Relaxed structures: Im-3m Na(110) on R-3m KErTe2(10-11)

6 cells of Na(110) on 2 of KErTe2(10-11), with [001] along [01-1-1]; the film is strained by +1.8% and −3.8% in the plane and +0.4% along its normal. The learned potential PET-MAD placed the film on the substrate, for up to three pairs of terminations. DFT then relaxed up to 6 Å on each side of the interface, with the rest of the substrate held and the rest of the film rigid, and the same atoms of each slab alone.

The interface (10 Er, 10 K, 24 Na and 20 Te atoms), relaxed in r2SCAN+rVV10:
64
Lattice="-2.2142 8.2072 0 -8.857 0 0 0 0 43.2" pbc="T T F"
K -4.463 5.381 6.652
Te -2.221 7.787 7.437
Te -6.627 7.875 7.393
Er -6.663 1.118 8.714
Er -2.188 1.158 8.737
Te -8.844 3.174 9.52
Te -4.441 3.22 9.48
K -6.685 5.75 10.311
K -2.172 5.733 10.327
Te -6.636 0.025 11.48
Te -2.223 0.018 11.48
Er -8.857 2.013 12.38
Er -4.428 2.013 12.38
Te -6.643 3.891 13.379
Te -2.214 3.891 13.379
K -8.857 6.415 14.275
K -4.428 6.415 14.275
Te -8.857 0.732 15.171
Te -4.428 0.732 15.171
Er -6.643 2.61 16.169
Er -2.214 2.61 16.169
Te -8.857 4.488 17.167
Te -4.428 4.488 17.167
K -6.643 7.012 18.063
K -2.214 7.012 18.063
Te -6.643 1.33 18.959
Te -2.214 1.33 18.959
Er -8.853 3.188 19.948
Er -4.436 3.205 19.897
Te -6.644 5.128 20.917
Te -2.22 5.116 20.878
K -8.927 7.613 21.945
K -4.377 7.617 21.956
Te -4.438 1.945 22.683
Te -8.872 1.956 22.822
Er -6.622 3.862 23.593
Er -2.268 3.894 23.56
Te -8.858 5.44 24.887
Te -4.44 5.53 24.915
K -6.703 8.139 25.312
Na -9.185 2.383 26.311
Na -2.032 6.725 26.831
Na -3.844 3.535 27.355
Na -7.075 5.108 27.571
Na -6.454 1.259 28.164
Na -2.537 0.247 28.282
Na -10.021 4.484 30.286
Na -4.403 5.859 30.72
Na -8.898 0.49 30.753
Na -7.74 7.213 30.759
Na -6.764 3.336 30.923
Na -3.527 1.968 30.988
Na -6.179 1.179 33.768
Na -9.5 2.547 33.768
Na -3.965 3.915 33.768
Na -7.286 5.282 33.768
Na -10.607 6.65 33.768
Na -5.072 8.018 33.768
Na -8.947 0.499 36.735
Na -3.411 1.867 36.735
Na -6.732 3.235 36.735
Na -10.054 4.603 36.735
Na -4.518 5.97 36.735
Na -7.84 7.338 36.735

The slab of R-3m KErTe2(10-11) alone (10 Er, 10 K and 20 Te atoms), relaxed in r2SCAN+rVV10:
40
Lattice="-2.2142 8.2072 0 -8.857 0 0 0 0 33.6" pbc="T T F"
K -4.463 5.381 7.265
Te -2.221 7.787 8.05
Te -6.627 7.875 8.005
Er -6.663 1.118 9.326
Er -2.188 1.158 9.35
Te -8.844 3.174 10.133
Te -4.441 3.22 10.092
K -6.685 5.75 10.923
K -2.172 5.733 10.939
Te -6.636 0.025 12.092
Te -2.223 0.018 12.092
Er -8.857 2.013 12.993
Er -4.428 2.013 12.993
Te -6.643 3.891 13.991
Te -2.214 3.891 13.991
K -8.857 6.415 14.887
K -4.428 6.415 14.887
Te -8.857 0.732 15.783
Te -4.428 0.732 15.783
Er -6.643 2.61 16.781
Er -2.214 2.61 16.781
Te -8.857 4.488 17.779
Te -4.428 4.488 17.779
K -6.643 7.012 18.675
K -2.214 7.012 18.675
Te -6.643 1.33 19.572
Te -2.214 1.33 19.572
Er -8.856 3.189 20.571
Er -4.43 3.178 20.562
Te -2.225 5.143 21.445
Te -6.632 5.152 21.447
K -4.382 7.647 22.636
K -8.903 7.663 22.61
Te -8.867 2.026 23.411
Te -4.421 1.982 23.449
Er -6.663 4.032 24.153
Er -2.197 4.055 24.165
Te -8.855 5.574 25.444
Te -4.436 5.509 25.476
K -6.62 7.974 26.307

The strained slab of Im-3m Na(110) alone (24 Na atoms), relaxed in r2SCAN+rVV10:
24
Lattice="-2.2142 8.2072 0 -8.857 0 0 0 0 22.4" pbc="T T F"
Na -6.175 1.165 6.562
Na -9.496 2.533 6.562
Na -3.961 3.901 6.562
Na -7.282 5.268 6.562
Na -10.603 6.636 6.562
Na -5.068 8.004 6.562
Na -8.949 0.48 9.664
Na -3.413 1.848 9.664
Na -6.734 3.216 9.664
Na -10.056 4.583 9.664
Na -4.52 5.951 9.664
Na -7.841 7.319 9.664
Na -6.184 1.163 12.64
Na -9.505 2.531 12.64
Na -3.97 3.899 12.64
Na -7.291 5.267 12.64
Na -10.612 6.635 12.64
Na -5.077 8.002 12.64
Na -8.951 0.483 15.606
Na -3.416 1.851 15.606
Na -6.737 3.219 15.606
Na -10.058 4.587 15.606
Na -4.523 5.955 15.606
Na -7.844 7.322 15.606
